Orthorhombic Ti3SeS from first principles

Ti3SeS was built from Zr3Se2 (I4/mmm; itself a constructed crystal) by replacing 50% of the Se by S in an ordered pattern, then replacing Zr by Ti.

Method
The geometry is from r2SCAN (500 eV cutoff) under symmetry constraints. Values from PBEsol and the machine-learned potential PET-OMat-S follow a separate relaxation.

Computing times, on virtual CPUs of a shared Intel Xeon server
Method | k-points | One run
r2SCAN | 7×7×7 | 2.8 min on 2 CPUs
PBEsol | 7×7×7 | 2.4 min on 1 CPU
HSE06 | 7×7×7 | 3.5 min on 12 CPUs
PET-OMat-S | n/a | under 1 s on 1 CPU
One run is the wall time to compute the 10-atom cell from scratch, at fixed geometry with those k-points, plus any analysis of its bands, orbitals and charges, which differs between methods.

The formation energy's elemental references include the S8 molecule. The density of states is a broadened average over interpolated bands, and can be 20% or more from the value at the Fermi level itself.

Structure
data_Ti3SeS
_symmetry_space_group_name_H-M 'Cmcm'
_symmetry_Int_Tables_number 63
_cell_length_a 4.692
_cell_length_b 16.746
_cell_length_c 4.696
_cell_angle_alpha 90
_cell_angle_beta 90
_cell_angle_gamma 90
loop_
_atom_site_label
_atom_site_fract_x
_atom_site_fract_y
_atom_site_fract_z
Se1 0 0.088 0.75
S1 0 0.6036 0.25
Ti1 0 0.2484 0.75
Ti2 0 0.1518 0.25
Ti3 0 0.3483 0.25

Properties
Property | r2SCAN | PBEsol | PET-OMat-S
Formation energy (eV/atom) | −1.173 | −1.097 | −1.011
Volume per atom (Å³) | 18.45 | 17.22 | 18.62
Bulk modulus (GPa) | n/a | n/a | 47
Density of states at E_F (states/eV per atom) | 0.44 | 0.46 | n/a
Highest phonon at Γ (cm⁻¹) | 367 | 365 | 347

It has no band gap in r2SCAN, and the states at the Fermi level are mainly Ti d. With 9×9×9 k-points in place of 7×7×7, r2SCAN gives a density of states at E_F of 0.37 states/eV per atom. The tight-binding model GFN1-xTB disagrees on the density of states at E_F, giving 2.48 states/eV per atom.

Stability
At 0 K, r2SCAN finds no imaginary vibration at the zone centre.